Relaxed surfaces of Ge11Hf2Pb2O30 (C2/m)

Miller indices refer to the conventional cell with roughly a = 4.9 Å, b = 42.7 Å, c = 4.5 Å, beta = 90.2°. A slab's termination, or an adsorbate's site, needn't be the most stable one. Unless it was free, the lattice is the bulk crystal's, which may come from another functional.

A (13-1) slab (66 Ge, 12 Hf, 180 O and 12 Pb atoms), relaxed in r2SCAN+rVV10 with the first 90 atoms held:
270
Lattice="6.578 0 0 -1.2666 21.6605 0 0 0 34.1774" pbc="T T F"
O 1.37 6.863 13.925
O 4.084 4.002 14.032
O 1.161 18.284 13.958
Ge 6.074 7.015 14.271
O 6.132 2.254 14.54
O 4.2 6.725 14.513
Ge 2.785 7.962 14.493
O 3.097 16.533 14.498
O 1.481 9.377 14.629
O -0.724 13.68 14.609
O 1.161 21.075 14.613
Ge 1.267 16.621 14.831
Ge 4.304 2.333 14.866
O 4.089 9.29 15.001
O 2.475 2.117 15.123
O 1.305 11.94 15.076
O -0.564 16.394 15.089
Hf 4.556 17.866 15.123
Pb 1.015 3.743 15.197
O 6.112 5.353 15.225
O 3.209 19.431 15.343
Ge -0.504 12.017 15.445
Ge 4.304 5.119 15.52
Ge 1.267 19.399 15.483
O -0.676 19.366 15.622
O 4.266 11.784 15.74
Pb 2.785 13.394 15.768
O 1.325 15.019 15.842
Hf 4.556 20.931 15.842
O 4.364 0.743 15.876
O 2.495 5.197 15.889
O -0.289 7.847 15.964
Ge 2.533 0.515 16.134
Ge -0.504 14.804 16.099
O 2.319 7.76 16.336
O 4.524 3.456 16.356
O 4.246 14.882 16.425
O 1.372 17.722 16.352
O 0.703 0.604 16.467
Ge 1.015 9.174 16.472
O -0.4 10.412 16.452
Ge 4.304 10.121 16.694
O -0.284 13.134 16.933
O 2.429 10.274 17.04
O 1.372 20.513 17.007
O 4.407 6.109 17.137
O 0.543 3.248 17.244
O 4.198 17.53 17.171
Ge 2.533 6.261 17.483
O 0.659 5.971 17.725
Ge 5.822 7.208 17.705
O -0.444 15.779 17.71
O 2.591 1.5 17.752
O 4.518 8.623 17.841
O 2.313 12.926 17.821
O 4.198 20.321 17.826
Ge 4.304 15.867 18.043
Ge 0.763 1.579 18.079
O 0.548 8.536 18.213
O 5.512 1.363 18.336
O 4.342 11.186 18.289
O 2.473 15.64 18.302
Hf 1.015 17.112 18.335
Pb 4.052 2.989 18.41
O 2.571 4.599 18.437
O -0.332 18.677 18.555
Ge 0.763 4.365 18.733
Ge 2.533 11.263 18.657
Ge 4.304 18.645 18.695
O 2.361 18.612 18.835
O 0.725 11.03 18.952
Pb 5.822 12.64 18.98
O 5.532 4.443 19.101
O 4.362 14.265 19.054
Hf 1.015 20.177 19.055
O -0.444 21.649 19.088
O 2.748 7.093 19.177
Ge 2.533 14.05 19.311
Ge 4.304 21.422 19.347
O 5.356 7.006 19.549
O 0.983 2.702 19.569
O 0.705 14.128 19.637
O 4.41 16.968 19.564
Ge 4.052 8.42 19.684
O 2.637 9.658 19.665
O 2.473 21.51 19.679
Ge 0.763 9.367 19.907
O 2.753 12.38 20.146
O 4.41 19.759 20.219
O 5.466 9.52 20.253
O 1.897 8.443 7.444
O 4.48 5.503 7.548
O 1.46 19.827 7.498
O 0.079 3.861 7.912
O 4.819 8.288 7.94
O 3.516 18.207 7.947
O 2.756 0.926 8.083
O -0.351 15.147 8.127
Ge 0.314 8.45 8.195
Ge 4.928 3.996 8.438
Ge 3.313 9.546 8.388
O 1.997 10.792 8.39
Ge 1.801 18.327 8.408
O 3.02 3.607 8.478
O -0.106 17.947 8.451
O 0.056 6.763 8.639
O 1.837 13.55 8.582
O 4.665 10.679 8.703
Pb 1.526 5.106 8.776
Hf 4.899 19.301 8.771
O 3.679 20.986 8.784
Ge 4.723 6.647 8.918
Ge 1.636 20.988 8.86
O 4.887 2.275 9.114
Ge 0.092 13.686 9.094
O 1.792 16.595 9.134
O -0.351 20.943 9.09
O 4.821 13.278 9.205
Pb 3.247 14.872 9.348
O 2.929 6.703 9.408
Ge -0.06 16.362 9.424
Ge 2.974 2.008 9.476
Hf 6.2 0.738 9.565
O 0.231 9.351 9.695
O 5.018 5.016 9.944
O 4.668 16.441 9.898
O 1.15 2.138 9.957
O 0.134 11.989 9.961
O 1.798 19.315 9.957
O 2.833 9.193 10.111
Ge 1.538 10.769 10.12
Ge 4.819 11.642 10.201
O 3.143 0.397 10.515
O 0.226 14.771 10.544
O 4.917 7.592 10.635
O 2.959 11.825 10.663
O 4.639 19.045 10.736
O 1.022 4.737 10.82
Ge 3.066 7.703 11.113
O 0.02 17.335 11.124
O 3.101 3.019 11.164
O 1.14 7.447 11.322
O 5.913 0.14 11.426
Ge -0.273 8.696 11.362
O 2.825 14.448 11.416
O 5.048 10.138 11.473
Ge 1.286 3.055 11.59
Ge 4.797 17.338 11.572
O 6.002 2.81 11.837
O 1.055 10.071 11.835
O 4.878 12.727 11.827
O 2.955 17.149 11.835
Hf 1.47 18.599 11.877
Pb 4.555 4.459 11.966
O 3.062 6.062 12.005
O 0.137 20.198 12.121
Ge 1.241 5.848 12.314
Ge 3.075 12.788 12.252
Ge 4.789 20.121 12.316
O 2.856 20.097 12.417
O 1.252 12.558 12.539
Pb -0.232 14.157 12.549
Hf 2.808 0.02 12.553
O 1.323 1.478 12.62
O 4.863 15.787 12.596
O 6.018 5.929 12.686
O 3.266 8.575 12.776
Ge 6.078 1.282 12.945
Ge 3.031 15.572 12.882
O 1.475 4.166 13.119
O 4.92 18.445 13.111
O 4.237 1.368 13.244
O 5.855 8.5 13.158
O 1.201 15.672 13.203
Ge 4.55 9.949 13.271
O 3.155 11.184 13.265
Ge 1.274 10.891 13.494
O 3.273 13.91 13.734
O -0.605 11.034 13.842
O 4.905 21.272 13.795
O 0.864 5.348 20.335
O 3.564 2.473 20.443
O 0.666 16.771 20.382
Ge 5.563 5.491 20.683
O 3.682 5.198 20.912
Ge 2.287 6.433 20.906
O 2.599 15.015 20.933
O 5.636 0.71 20.974
O 0.982 7.882 21.02
O 5.362 12.216 21.058
O 0.65 19.598 21.067
Ge 0.759 15.101 21.232
Ge 3.805 0.811 21.296
O 3.571 7.807 21.401
O 0.819 10.453 21.491
O 1.974 0.596 21.581
Pb 0.491 2.226 21.628
O 5.585 3.825 21.639
O 5.514 14.905 21.557
Hf 4.029 16.363 21.624
O 2.714 17.946 21.76
Ge 3.762 3.595 21.926
Ge 5.596 10.535 21.864
Ge 0.781 17.922 21.862
O 5.433 17.845 22.057
O 3.775 10.32 22.172
Pb 2.282 11.924 22.212
O 5.782 6.311 22.342
O 0.835 13.573 22.34
Hf 4.101 19.444 22.3
O 2.615 20.894 22.343
O 1.958 3.656 22.35
Ge 5.551 13.328 22.587
Ge 0.773 20.705 22.606
O 1.789 6.245 22.704
O 4.012 1.934 22.761
Ge 0.532 7.686 22.815
O 0.924 16.242 22.751
O 5.697 8.935 22.856
O 3.736 13.364 23.014
Ge 3.771 8.68 23.064
O -1.027 20.708 23.053
O 5.815 11.646 23.357
O 0.932 18.998 23.441
O 3.878 4.558 23.514
O 1.92 8.79 23.542
O 0.033 1.612 23.633
O 3.694 15.986 23.662
Ge 2.018 4.741 23.976
Ge 5.299 5.614 24.057
O 4.004 7.19 24.066
O 0.125 4.394 24.216
O 1.819 11.367 24.233
O 5.687 14.245 24.22
O 3.772 18.728 24.221
O 0.902 21.603 24.28
O 0.028 7.032 24.482
Hf 0.637 15.645 24.612
Ge 3.863 14.375 24.702
Ge 0.319 0.021 24.753
Pb 3.59 1.511 24.83
O 3.908 9.68 24.769
O 2.016 3.105 24.972
O 3.779 21.448 25.044
Ge 0.167 2.697 25.083
O 1.949 14.108 25.064
O -0.657 17.1 25.087
Ge 2.114 9.735 25.259
Ge 3.935 17.055 25.317
Pb 5.311 11.277 25.401
O 1.891 17.057 25.394
Hf 0.671 18.742 25.406
O 2.172 5.703 25.475
O 0.203 9.619 25.538
O 5 2.833 25.596
Ge 1.908 12.386 25.74
O 3.816 12.775 25.699
O -0.902 20.096 25.727
O 4.839 5.59 25.788
Ge 3.523 6.836 25.789
Ge 3.77 19.717 25.769
Ge -0.055 7.933 25.983
O 0.61 1.235 26.051
O 4.08 15.456 26.094
O 2.018 8.094 26.237
O 2.054 19.836 26.23
O 0.179 12.521 26.265
O 2.357 10.879 26.63
O 4.94 7.939 26.734
O 4.11 18.216 26.68
